Relaxed structures from a DFT study of interstitial H near the interface of amorphous HfO2 on amorphous SiO2

They can include metastable forms and reference structures, such as a clean host or a free molecule. Learned potentials proposed many of the starting structures, and made any amorphous part.

A periodic cell (HHf40O150Si35, net moment 1 μB), relaxed in r2SCAN:
226
Lattice="11 0 0 0 11 0 0 0 24.3671" pbc="T T T"
O 7.004 3.718 0.051
Si 7.926 2.4 0.224
Hf 8.078 7.347 0.178
Hf 3.342 10.802 0.207
O 0.662 8.877 0.424
O 1.262 3.234 0.526
O 6.95 1.276 0.917
Hf 4.322 7.638 0.911
O 1.599 0.344 1.117
O 9.282 2.793 1.059
Hf 10.592 4.609 1.152
O 6.25 8.007 1.214
O 9.041 8.717 1.424
O 8.739 5.795 1.468
Hf 7.239 10.069 1.492
Hf 10.848 10.42 1.482
O 8.996 0.18 1.865
O 3.961 0.898 1.851
O 3.409 9.303 1.871
Hf 2.221 2.111 2.089
O 0.644 5.874 2.243
O 4.144 3.375 2.519
O 3.459 6.707 2.476
Hf 5.633 1.955 2.704
O 0.137 1.328 2.869
O 7.357 3.013 2.945
O 5.813 10.788 2.923
O 0.226 9.172 2.999
Hf 9.226 1.887 3.11
O 9.817 4.074 3.229
Hf 7.926 4.961 3.237
Hf 1.653 7.578 3.275
O 7.534 9.131 3.298
O 1.501 3.446 3.393
Hf 9.342 8.29 3.44
Hf 3.714 10.445 3.524
O 5.998 5.501 3.623
Hf 4.042 5.09 3.692
O 2.508 0.981 3.899
O 8.184 0.571 4.322
Hf 0.404 5.007 4.302
O 8.353 6.671 4.347
O 10.921 7.119 4.41
O 2.777 8.771 4.483
O 5.347 1.689 4.632
O 2.238 5.966 4.609
Hf 6.669 10.094 4.856
Hf 1.104 1.992 5.001
O 9.979 2.273 5.167
O 4.688 10.186 5.238
O 3.885 3.877 5.316
O 9.256 9.108 5.33
O 7.662 4.409 5.435
O 6.161 8.175 5.444
O 4.516 6.283 5.583
O 0.294 0.147 5.685
Hf 6.573 6.221 5.7
O 1.288 3.86 5.831
O 10.18 5.285 6.025
Hf 9.206 0.32 6.066
Hf 4.138 8.36 6.136
Hf 9.842 7.292 6.216
Hf 4.453 2.206 6.352
O 2.432 1.631 6.606
Hf 9.108 3.603 6.578
Hf 2.744 5.152 6.582
O 7.292 10.65 6.689
O 8.38 1.819 7.147
O 8.059 6.788 7.074
O 0.468 8.041 7.133
Hf 0.833 10.081 7.243
O 3.143 7.025 7.436
O 2.783 9.717 7.352
O 4.893 0.563 7.537
O 5.93 2.892 7.589
O 9.803 10.316 7.766
O 3.432 3.679 7.936
O 5.092 8.737 7.899
O 10.992 3.046 7.999
O 1.256 5.501 8.043
O 5.835 5.769 8.081
Hf 6.776 0.979 8.225
Hf 1.827 2.251 8.483
O 8.792 4.237 8.486
O 0.884 0.47 8.7
Hf 1.676 7.41 8.797
Hf 4.028 10.335 8.941
Hf 7.794 6.031 8.957
Hf 5.116 4.011 9.23
Hf 10.82 4.627 9.235
O 9.79 6.488 9.274
Hf 4.91 7.363 9.341
O 3.322 1.27 9.488
O 8.436 1.12 9.647
O 0.428 8.939 9.59
O 6.104 10.443 9.588
O 3.191 8.48 9.665
Hf 10.091 10.802 9.735
O 6.943 7.595 9.82
O 3.791 5.784 9.914
O 5.965 2.2 10.041
O 6.872 4.629 10.201
O 1.386 3.534 10.268
O 1.075 6.275 10.511
Hf 7.975 2.914 10.569
O 9.061 9.267 10.658
O 9.839 3.704 10.897
Hf 10.414 7.675 10.902
O 3.991 3.638 11.003
Hf 7.056 9.356 10.992
O 10.821 0.899 11.159
O 3.89 10.576 11.248
O 5.127 8.321 11.294
Hf 4.186 1.665 11.366
Hf 2.592 5.064 11.439
Hf 0.273 2.617 11.887
O 8.991 6.637 11.93
Si 4.177 9.3 12.193
O 7.336 10.89 12.172
O 2.366 1.879 12.327
O 7.833 2.444 12.435
O 0.353 7.936 12.588
O 5.407 1.564 12.893
Si 6.973 1.197 13.036
O 1.04 4.355 12.968
O 3.486 5.909 12.995
O 7.268 8.214 12.992
O 2.923 8.693 13.011
Si 8.405 7.067 13.347
O 5.206 9.745 13.403
Si 1.851 1.435 13.833
O 0.328 1.929 13.781
O 1.975 10.864 14.011
Si 0.062 7.632 14.134
Si 6.158 8.678 14.145
O 7.719 5.878 14.198
O 9.656 4.167 14.263
O 9.459 7.818 14.334
Si 0.253 4.578 14.416
Si 4.324 6.045 14.36
O 5.358 7.314 14.409
Si 2.312 9.353 14.373
O 7.384 0.944 14.58
O 5.077 4.619 14.593
O 0.433 6.16 14.648
O 2.805 2.179 14.884
O 0.985 8.659 14.963
Si 8.418 4.761 15.15
O 7.028 9.399 15.307
O 3.413 9.309 15.557
O 7.233 3.808 15.748
O 3.474 6.293 15.74
Si 7.64 10.874 15.734
O 0.715 3.907 15.816
Si 5.615 3.915 15.956
O 9.201 10.949 16.196
O 4.959 2.459 16.266
Si 3.408 2.014 16.37
O 9.154 5.425 16.428
O 0.313 1.452 16.836
O 3.115 0.528 16.904
Si 3.372 9.955 17.034
O 6.845 0.296 17.072
Si 0.908 2.965 17.107
O 5.079 4.828 17.209
Si 4.22 6.217 17.184
Si 10.002 0.675 17.408
O 2.51 2.936 17.362
O 5.351 7.355 17.418
O 4.779 9.831 17.739
Si 8.961 5.716 17.993
O 2.359 9.111 17.969
O 9.162 1.815 18.238
O 7.644 6.552 18.23
Si 6.182 10.376 18.198
O 3.124 6.519 18.34
O 0.182 3.467 18.478
O 10.224 6.563 18.517
O 7.047 9.048 18.541
O 10.338 10.547 18.529
Si 6.464 7.534 18.578
O 8.748 4.348 18.821
Si 2.613 7.91 19.037
Si 9.714 3.096 19.078
O 5.981 0.257 19.518
O 1.24 7.612 19.771
Si 10.698 7.234 19.899
Si 9.895 10.207 20.046
O 5.909 7.146 20.053
O 3.661 8.429 20.177
O 9.899 8.61 20.245
O 8.439 10.778 20.45
Si 7.021 0.508 20.701
O 9.693 2.82 20.697
O 7.206 2.097 20.825
O 10.952 10.964 21.037
O 10.485 6.167 21.103
Si 4.728 7.589 21.068
Si 8.373 2.839 21.645
O 3.923 6.32 21.662
O 7.868 4.314 22.027
O 6.355 10.972 22.059
O 5.409 8.508 22.238
Si 0.54 0.4 22.454
O 1.063 1.929 22.494
O 5.232 4.286 22.601
O 1.058 7.489 22.623
Si 10.686 6.556 22.67
O 2.632 4.155 22.759
Si 3.902 5.193 22.839
O 1.71 10.307 22.856
Si 6.158 9.713 23.022
O 8.531 2.004 23.079
Si 6.709 4.67 23.121
O 9.456 7.437 23.174
H 9.618 0.736 23.493
Si 2.05 2.819 23.473
O 6.818 6.198 23.52
Si 1.563 8.72 23.5
O 10.414 0.18 23.66
O 10.809 5.295 23.678
O 7.539 9.342 23.784
O 3.193 1.771 23.942
O 3.144 8.666 23.856
O 3.969 5.974 24.244
O 5.287 10.22 24.311

A periodic cell (HHf40O150Si35, net moment 1 μB), relaxed in r2SCAN:
226
Lattice="11 0 0 0 11 0 0 0 24.3671" pbc="T T T"
O 7.012 3.631 0.095
Si 8.018 2.354 0.205
Hf 3.389 10.79 0.188
Hf 8.092 7.162 0.425
O 1.351 3.208 0.54
O 0.977 8.704 0.758
O 7.048 1.23 0.922
Hf 4.386 7.59 0.856
O 9.361 2.718 1.08
Hf 10.677 4.509 1.14
O 6.314 8.132 1.11
O 1.693 0.324 1.211
O 8.812 5.479 1.292
O 9.029 8.78 1.357
Hf 7.26 10.109 1.516
Hf 10.863 10.472 1.488
O 4.029 0.94 1.831
O 3.609 9.323 1.81
O 9.009 0.144 2.033
Hf 2.283 2.12 2.108
O 0.669 5.851 2.257
O 3.476 6.734 2.43
O 4.154 3.405 2.532
Hf 5.678 2.002 2.714
O 0.147 1.313 2.894
O 5.862 10.838 2.938
O 7.396 3.063 2.95
O 0.155 9.171 3.043
Hf 9.22 1.899 3.14
Hf 1.58 7.633 3.127
Hf 7.962 5.061 3.22
O 9.836 4.115 3.254
O 7.489 9.119 3.297
O 1.463 3.429 3.395
Hf 9.282 8.283 3.39
Hf 3.753 10.454 3.471
O 6.011 5.524 3.633
Hf 4.04 5.142 3.675
O 2.551 0.997 3.911
Hf 0.393 4.995 4.334
O 8.147 0.608 4.379
O 10.906 7.099 4.362
O 2.767 8.759 4.364
O 8.361 6.671 4.482
O 5.356 1.725 4.63
O 2.201 5.984 4.55
Hf 6.675 10.082 4.877
Hf 1.117 1.95 5
O 10.004 2.296 5.172
O 4.683 10.179 5.205
O 3.877 3.891 5.301
O 9.207 9.105 5.334
O 7.641 4.409 5.478
O 6.136 8.16 5.458
O 4.48 6.283 5.56
O 0.286 0.137 5.692
Hf 6.559 6.204 5.742
O 1.28 3.865 5.809
O 10.191 5.288 6.039
Hf 9.199 0.314 6.077
Hf 4.106 8.361 6.096
Hf 9.789 7.298 6.184
Hf 4.449 2.218 6.338
O 2.425 1.639 6.605
Hf 9.095 3.602 6.584
Hf 2.753 5.147 6.567
O 7.288 10.636 6.716
O 8.375 1.817 7.15
O 8.051 6.8 7.11
O 0.445 8.018 7.11
Hf 0.811 10.051 7.246
O 2.768 9.713 7.311
O 3.131 7.022 7.415
O 4.88 0.561 7.515
O 5.921 2.889 7.587
O 9.791 10.308 7.772
O 3.427 3.683 7.919
O 5.067 8.732 7.868
O 10.997 3.036 7.996
O 1.263 5.484 8.033
O 5.835 5.764 8.055
Hf 6.762 0.976 8.221
Hf 1.824 2.236 8.492
O 8.789 4.225 8.5
O 0.888 0.454 8.695
Hf 1.663 7.394 8.772
Hf 4.012 10.331 8.916
Hf 7.798 6.029 8.974
Hf 5.111 4.006 9.225
Hf 10.823 4.616 9.231
O 9.791 6.473 9.28
Hf 4.897 7.367 9.319
O 3.33 1.268 9.486
O 8.431 1.112 9.641
O 3.176 8.479 9.638
O 0.422 8.93 9.562
O 6.076 10.436 9.575
Hf 10.081 10.798 9.735
O 6.924 7.591 9.813
O 3.792 5.778 9.896
O 5.966 2.196 10.037
O 6.86 4.627 10.198
O 1.39 3.523 10.263
Hf 7.981 2.916 10.549
O 1.077 6.269 10.499
O 9.055 9.255 10.646
O 9.847 3.694 10.892
Hf 10.422 7.675 10.894
O 3.992 3.631 10.992
Hf 7.044 9.351 10.976
O 10.831 0.89 11.151
O 5.108 8.325 11.285
O 3.872 10.576 11.255
Hf 4.2 1.658 11.369
Hf 2.59 5.057 11.423
Hf 0.278 2.606 11.89
O 9.01 6.629 11.93
O 7.338 10.894 12.132
Si 4.176 9.305 12.201
O 2.38 1.891 12.334
O 7.85 2.445 12.415
O 0.369 7.972 12.569
O 5.43 1.562 12.894
Si 6.999 1.193 13.015
O 1.024 4.359 12.954
O 3.479 5.911 12.97
O 7.267 8.208 12.96
O 2.946 8.696 13.055
Si 8.417 7.08 13.339
O 5.224 9.751 13.397
Si 1.867 1.451 13.843
O 0.333 1.913 13.777
O 2.032 10.885 14.038
Si 0.072 7.666 14.115
Si 6.169 8.668 14.126
O 7.723 5.912 14.21
O 9.638 4.186 14.259
Si 4.305 6.057 14.341
O 9.468 7.857 14.307
Si 0.236 4.603 14.396
O 5.35 7.316 14.387
Si 2.34 9.371 14.413
O 7.469 0.914 14.537
O 5.054 4.634 14.594
O 0.425 6.186 14.616
O 2.796 2.227 14.895
O 0.991 8.683 14.961
Si 8.411 4.786 15.16
O 7.062 9.366 15.28
O 3.414 9.327 15.626
O 3.436 6.326 15.705
Si 7.627 10.855 15.72
O 0.702 3.93 15.79
O 7.211 3.851 15.764
Si 5.59 3.963 15.974
O 4.919 2.522 16.316
O 9.139 10.932 16.324
Si 3.369 2.061 16.394
O 9.168 5.441 16.431
O 6.68 0.292 16.941
O 3.066 0.566 16.903
O 0.241 1.5 16.856
Si 0.851 3.011 17.102
Si 3.312 9.996 17.096
O 5.06 4.914 17.202
Si 4.171 6.285 17.157
O 2.45 2.969 17.38
O 5.275 7.455 17.376
Si 9.96 0.717 17.486
O 4.662 9.909 17.918
Si 8.907 5.769 17.983
O 2.274 9.147 18.003
O 7.599 6.65 18.101
Si 6.119 10.456 18.179
O 9.098 1.863 18.283
O 3.063 6.564 18.308
O 0.096 3.559 18.438
Si 6.413 7.602 18.519
O 6.98 9.127 18.537
O 10.155 6.587 18.578
O 10.369 10.65 18.642
O 8.643 4.407 18.81
Si 9.646 3.179 19.079
Si 2.544 7.929 19.052
O 6.059 0.461 19.414
O 1.184 7.617 19.806
O 5.873 7.144 19.981
Si 10.635 7.264 19.954
Si 9.896 10.25 20.139
O 3.608 8.402 20.198
O 9.827 8.642 20.268
O 8.432 10.84 20.503
Si 7.04 0.642 20.652
O 9.694 2.955 20.698
O 7.229 2.217 20.839
Si 4.711 7.557 21.032
O 10.425 6.228 21.182
O 10.921 10.875 21.223
Si 8.4 2.941 21.684
O 3.955 6.274 21.655
O 6.268 0.035 21.93
O 7.867 4.404 22.111
O 5.451 8.502 22.162
Si 0.421 0.28 22.701
O 0.958 1.824 22.657
O 2.626 4.073 22.705
O 5.233 4.248 22.657
O 0.98 7.543 22.734
Si 3.882 5.135 22.831
Si 10.643 6.568 22.758
Si 6.116 9.778 22.881
O 1.727 10.25 23.028
O 8.582 2.061 23.053
Si 6.692 4.646 23.224
H 8.458 9.605 23.155
O 9.394 7.391 23.325
Si 2.056 2.743 23.454
O 7.603 9.443 23.587
O 10.863 5.268 23.699
O 6.71 6.159 23.728
Si 1.63 8.663 23.66
O 3.251 8.601 23.817
O 3.236 1.715 23.869
O 10.405 10.893 23.877
O 3.882 5.922 24.235
O 5.362 10.26 24.223

A periodic cell (HHf40O150Si35, net moment 1 μB), relaxed in r2SCAN:
226
Lattice="11 0 0 0 11 0 0 0 24.3671" pbc="T T T"
O 6.99 3.803 0.074
Si 7.901 2.469 0.2
Hf 8.098 7.335 0.16
Hf 3.397 10.789 0.201
O 1.253 3.266 0.555
O 0.943 8.757 0.686
H 9.098 0.474 0.781
O 6.945 1.338 0.921
Hf 4.338 7.586 0.883
O 9.261 2.808 1.078
Hf 10.593 4.586 1.146
O 6.257 8.007 1.236
O 1.761 0.325 1.303
O 9 8.685 1.436
O 8.736 5.788 1.463
Hf 7.123 9.961 1.479
Hf 0.009 10.441 1.544
O 8.966 0.19 1.712
O 4.074 0.924 1.822
O 3.57 9.322 1.813
Hf 2.404 2.209 2.034
O 0.641 5.848 2.247
O 3.444 6.709 2.446
O 4.169 3.396 2.522
Hf 5.682 1.948 2.712
O 0.029 1.153 2.933
O 5.821 10.781 2.936
O 7.354 3.059 2.964
Hf 9.227 1.949 3.146
O 0.177 9.143 3.081
O 9.805 4.082 3.241
Hf 7.915 4.996 3.231
Hf 1.595 7.556 3.215
O 1.434 3.385 3.346
O 7.529 9.141 3.303
Hf 9.327 8.274 3.444
Hf 3.708 10.444 3.485
O 6.003 5.556 3.605
Hf 4.058 5.138 3.704
O 2.569 1.049 3.856
O 8.21 0.562 4.258
Hf 0.403 4.983 4.313
O 8.343 6.67 4.381
O 10.915 7.078 4.408
O 2.771 8.758 4.406
O 2.233 5.95 4.577
O 5.41 1.68 4.651
Hf 6.646 10.1 4.855
Hf 1.125 1.952 4.967
O 9.987 2.288 5.156
O 4.658 10.191 5.214
O 3.897 3.87 5.293
O 9.242 9.104 5.345
O 7.635 4.414 5.449
O 6.138 8.183 5.432
O 4.509 6.279 5.569
O 0.305 0.137 5.683
Hf 6.576 6.229 5.724
O 1.301 3.835 5.798
Hf 9.214 0.3 6.036
O 10.176 5.258 6.026
Hf 4.112 8.366 6.11
Hf 9.843 7.28 6.205
Hf 4.466 2.203 6.336
O 2.441 1.622 6.589
Hf 9.084 3.599 6.581
Hf 2.744 5.14 6.567
O 7.291 10.657 6.666
O 8.387 1.799 7.123
O 8.061 6.79 7.085
O 0.468 8.035 7.122
Hf 0.83 10.07 7.249
O 2.784 9.718 7.33
O 3.125 7.023 7.403
O 4.9 0.558 7.526
O 5.938 2.886 7.588
O 9.8 10.334 7.756
O 3.438 3.675 7.92
O 5.083 8.726 7.875
O 10.999 3.035 7.992
O 1.259 5.487 8.03
O 5.841 5.768 8.068
Hf 6.784 0.978 8.216
Hf 1.836 2.241 8.47
O 8.789 4.225 8.488
O 0.896 0.461 8.702
Hf 1.677 7.398 8.783
Hf 4.033 10.335 8.928
Hf 7.8 6.027 8.965
Hf 5.118 4.007 9.224
Hf 10.825 4.613 9.226
O 9.794 6.475 9.275
Hf 4.913 7.365 9.331
O 3.333 1.27 9.484
O 8.438 1.125 9.639
O 3.192 8.478 9.645
O 0.428 8.934 9.568
O 6.108 10.434 9.573
Hf 10.09 10.806 9.729
O 6.943 7.594 9.815
O 3.793 5.781 9.895
O 5.97 2.196 10.04
O 6.87 4.626 10.2
O 1.393 3.526 10.258
O 1.081 6.27 10.499
Hf 7.976 2.911 10.575
O 9.065 9.265 10.645
O 9.844 3.697 10.891
Hf 10.421 7.673 10.892
O 3.998 3.637 10.996
Hf 7.06 9.354 10.988
O 10.821 0.893 11.156
O 3.901 10.577 11.244
O 5.128 8.322 11.288
Hf 4.204 1.663 11.369
Hf 2.595 5.06 11.429
Hf 0.282 2.612 11.881
O 8.993 6.644 11.922
Si 4.188 9.303 12.194
O 7.344 10.892 12.158
O 2.378 1.883 12.323
O 7.846 2.439 12.441
O 0.364 7.939 12.573
O 5.426 1.557 12.901
Si 6.994 1.188 13.046
O 1.037 4.356 12.958
O 3.489 5.914 12.976
O 7.274 8.223 12.99
O 2.936 8.699 13.015
Si 8.412 7.075 13.342
O 5.22 9.749 13.402
Si 1.862 1.445 13.831
O 0.333 1.924 13.772
O 2.001 10.876 14.015
Si 0.074 7.638 14.122
Si 6.167 8.68 14.149
O 7.721 5.892 14.195
O 9.649 4.177 14.253
Si 4.319 6.053 14.347
O 9.472 7.829 14.32
Si 0.248 4.583 14.406
O 5.358 7.318 14.399
Si 2.327 9.363 14.378
O 7.442 0.914 14.58
O 5.069 4.628 14.587
O 0.439 6.165 14.634
O 2.802 2.209 14.88
O 0.994 8.667 14.951
Si 8.416 4.773 15.148
O 7.036 9.387 15.319
O 3.423 9.32 15.568
O 7.224 3.829 15.75
O 3.455 6.308 15.716
O 0.702 3.907 15.804
Si 7.643 10.862 15.767
Si 5.604 3.938 15.96
O 4.941 2.488 16.281
O 9.179 10.912 16.317
Si 3.388 2.04 16.374
O 9.163 5.437 16.419
O 3.086 0.548 16.884
O 0.279 1.469 16.864
Si 3.346 9.977 17.041
O 6.781 0.305 17.054
Si 0.878 2.982 17.112
O 5.066 4.866 17.2
Si 4.191 6.245 17.168
O 2.482 2.953 17.367
O 5.305 7.399 17.404
Si 9.994 0.689 17.494
O 4.725 9.871 17.8
Si 8.937 5.75 17.978
O 2.32 9.127 17.956
O 7.621 6.606 18.154
Si 6.142 10.414 18.219
O 9.128 1.847 18.267
O 3.081 6.536 18.315
O 0.141 3.515 18.466
O 10.195 6.584 18.532
Si 6.431 7.559 18.557
O 6.998 9.079 18.561
O 10.401 10.642 18.671
O 8.698 4.388 18.808
Si 2.584 7.928 19.024
Si 9.677 3.146 19.083
O 5.964 0.323 19.521
O 1.216 7.649 19.775
Si 10.678 7.26 19.908
O 5.884 7.118 20.023
O 3.647 8.424 20.158
Si 9.881 10.227 20.155
O 9.855 8.616 20.256
O 8.403 10.803 20.436
Si 7.013 0.568 20.701
O 9.672 2.907 20.704
O 7.198 2.156 20.815
Si 4.716 7.586 21.046
O 10.522 6.183 21.115
O 10.846 10.878 21.288
Si 8.349 2.915 21.651
O 3.909 6.327 21.667
O 7.819 4.396 22.013
O 6.354 0.015 22.059
O 5.425 8.537 22.175
O 0.983 1.868 22.617
O 5.201 4.282 22.604
Si 0.41 0.339 22.72
O 2.588 4.121 22.719
Si 10.709 6.557 22.682
O 1.055 7.515 22.708
Si 3.855 5.171 22.82
Si 6.184 9.721 22.977
O 1.718 10.294 23.012
O 8.492 2.112 23.074
Si 6.667 4.719 23.12
O 9.469 7.43 23.17
Si 1.992 2.814 23.485
O 6.735 6.252 23.535
Si 1.636 8.693 23.61
O 10.809 5.287 23.683
O 3.247 8.637 23.814
O 7.54 9.303 23.755
O 10.478 0.073 23.993
O 3.155 1.826 24.048
O 3.894 5.921 24.243
O 5.346 10.237 24.297

A periodic cell (HHf40O150Si35, charge -1), relaxed in r2SCAN:
226
Lattice="11 0 0 0 11 0 0 0 24.3671" pbc="T T T"
Hf 7.949 7.241 0.167
Hf 3.352 10.784 0.254
O 1.282 3.308 0.512
O 0.841 8.822 0.591
Hf 4.245 7.535 0.878
O 9.403 2.665 1.083
Hf 10.59 4.561 1.156
O 6.128 7.946 1.213
O 1.712 0.439 1.319
O 8.672 5.611 1.401
O 8.854 8.371 1.545
Hf 10.954 10.507 1.484
Hf 7.165 9.949 1.64
O 7.081 1.044 1.703
O 3.369 9.261 1.842
O 4.067 0.891 1.87
Hf 2.449 2.264 2.006
O 9.051 10.786 2.026
O 0.632 5.835 2.274
O 4.185 3.396 2.546
O 3.398 6.641 2.458
Hf 5.663 1.839 2.852
Hf 8.944 1.666 2.96
O 0.223 9.1 2.998
O 10.896 1.115 3.06
O 7.287 3.096 3.097
O 5.59 10.531 3.068
O 9.778 4.113 3.231
Hf 7.921 4.974 3.213
Hf 1.569 7.549 3.193
O 1.339 3.358 3.282
Hf 9.325 8.345 3.484
O 7.468 9.103 3.467
Hf 3.592 10.379 3.53
Hf 4.049 5.111 3.715
O 5.992 5.574 3.667
O 2.534 1.064 3.858
Hf 0.333 4.92 4.316
O 8.011 0.51 4.388
O 8.354 6.675 4.38
O 10.889 7.057 4.394
O 2.697 8.647 4.46
O 2.163 5.89 4.574
O 5.424 1.507 4.796
Hf 0.977 1.859 4.881
Hf 6.474 10.097 4.949
O 9.874 2.249 5.189
O 3.86 3.802 5.295
O 4.459 10.152 5.334
O 9.316 9.091 5.411
O 7.587 4.426 5.536
O 6.024 8.156 5.506
O 4.437 6.206 5.588
O 0.227 0.096 5.719
Hf 6.516 6.201 5.722
O 1.23 3.765 5.75
O 10.154 5.23 6.038
Hf 9.124 0.295 6.061
Hf 9.79 7.232 6.212
Hf 4.026 8.304 6.155
Hf 4.363 2.123 6.362
O 2.345 1.564 6.592
Hf 9.041 3.545 6.575
Hf 2.695 5.066 6.554
O 7.226 10.595 6.759
O 8.014 6.802 7.087
O 0.42 7.961 7.127
O 8.293 1.785 7.174
Hf 0.712 10.007 7.281
O 3.112 6.93 7.444
O 2.662 9.606 7.433
O 4.813 0.506 7.584
O 5.841 2.837 7.607
O 9.715 10.316 7.795
O 3.368 3.63 7.922
O 5.008 8.7 7.928
O 10.945 3.008 8.002
O 1.216 5.446 8.021
O 5.81 5.745 8.063
Hf 6.702 0.942 8.245
Hf 1.767 2.183 8.452
O 8.749 4.193 8.525
O 0.813 0.429 8.721
Hf 1.653 7.366 8.766
Hf 7.766 6.005 8.946
Hf 3.941 10.28 8.974
Hf 5.073 3.98 9.214
Hf 10.788 4.587 9.229
O 9.762 6.458 9.262
Hf 4.883 7.33 9.362
O 3.258 1.224 9.511
O 0.396 8.918 9.53
O 6.028 10.411 9.624
O 8.386 1.108 9.664
O 3.152 8.401 9.717
Hf 10.018 10.807 9.746
O 6.914 7.557 9.84
O 3.777 5.728 9.889
O 5.93 2.176 10.055
O 1.365 3.498 10.247
O 6.817 4.616 10.198
Hf 7.954 2.922 10.546
O 1.057 6.261 10.5
O 9.027 9.234 10.629
O 9.83 3.663 10.905
Hf 10.42 7.679 10.867
O 3.967 3.599 11
Hf 7.026 9.332 10.988
O 10.785 0.844 11.197
O 5.104 8.294 11.332
O 3.831 10.536 11.286
Hf 4.196 1.628 11.351
Hf 2.575 5.029 11.413
Hf 0.28 2.567 11.867
O 9.03 6.639 11.93
O 7.345 10.883 12.139
Si 4.168 9.28 12.237
O 2.375 1.857 12.319
O 7.814 2.45 12.417
O 0.341 8.097 12.543
O 5.411 1.526 12.897
O 1.027 4.359 12.87
Si 6.986 1.183 13.014
O 3.476 5.892 12.969
O 7.282 8.237 12.973
O 2.965 8.668 13.131
Si 8.429 7.105 13.325
O 5.224 9.757 13.417
Si 1.889 1.441 13.836
O 0.359 1.915 13.776
O 7.709 5.917 14.143
Si 0.08 7.724 14.08
Si 6.178 8.681 14.139
O 2.054 10.879 14.075
O 9.661 4.215 14.206
Si 0.256 4.645 14.296
Si 4.319 6.059 14.326
O 9.474 7.868 14.311
O 5.37 7.317 14.377
O 7.465 0.912 14.539
O 0.46 6.223 14.494
Si 2.368 9.373 14.478
O 5.079 4.64 14.58
O 2.858 2.213 14.861
O 1.003 8.685 14.99
Si 8.433 4.823 15.094
O 7.052 9.378 15.308
O 0.801 3.959 15.64
O 7.266 3.868 15.723
O 3.489 6.343 15.714
O 3.446 9.346 15.694
Si 7.644 10.864 15.729
Si 5.648 3.993 15.956
O 4.959 2.565 16.324
O 9.187 5.582 16.309
O 9.181 10.895 16.281
Si 3.413 2.083 16.369
O 0.291 1.521 16.746
O 3.095 0.602 16.911
O 6.738 0.347 16.967
Si 0.891 3.043 16.951
Si 4.264 6.336 17.148
O 5.186 4.985 17.176
Si 3.376 10.042 17.16
O 2.473 3.011 17.314
Si 10.022 0.726 17.4
O 5.321 7.551 17.387
Si 8.925 5.861 17.87
O 4.71 10.059 18.02
O 9.112 1.894 18.098
O 7.678 6.811 18.056
O 2.364 9.161 18.068
O 0.06 3.68 18.178
O 3.176 6.568 18.32
Si 6.187 10.584 18.258
O 8.558 4.441 18.548
O 10.216 6.553 18.525
Si 6.465 7.705 18.534
O 7.015 9.228 18.583
O 10.479 10.73 18.6
Si 9.623 3.266 18.799
Si 2.643 7.914 19.085
O 6.219 0.6 19.491
O 1.281 7.511 19.778
Si 10.719 7.224 19.901
O 5.957 7.211 19.993
Si 10.018 10.257 20.09
O 9.989 8.648 20.159
O 3.675 8.394 20.253
O 9.777 3.133 20.39
O 8.542 10.785 20.416
Si 7.194 0.568 20.77
O 10.465 6.194 21.125
Si 4.794 7.552 21.081
O 7.495 2.077 21.178
O 10.992 10.907 21.206
Si 8.655 3.144 21.534
O 4.056 6.222 21.621
O 7.806 4.489 21.833
O 6.407 10.832 21.951
O 5.476 8.412 22.293
O 1.12 1.88 22.533
O 5.213 4.113 22.614
O 0.931 7.621 22.631
Si 0.494 0.385 22.665
O 2.626 4.113 22.667
Si 10.615 6.615 22.696
Si 3.933 5.097 22.801
O 9.413 2.707 22.887
Si 6.182 9.685 23.037
O 1.787 10.334 22.984
Si 6.725 4.461 23.073
O 9.299 7.399 23.13
Si 2.045 2.83 23.47
Si 1.594 8.735 23.558
O 10.816 5.398 23.745
O 6.711 5.906 23.735
O 3.193 8.596 23.806
O 10.537 0.143 23.915
H 8.102 0.894 23.927
O 7.496 9.28 23.88
O 3.191 1.862 24.11
O 7.183 3.284 24.111
Si 8.472 2.274 24.163
O 3.902 5.873 24.208
O 5.278 10.325 24.238
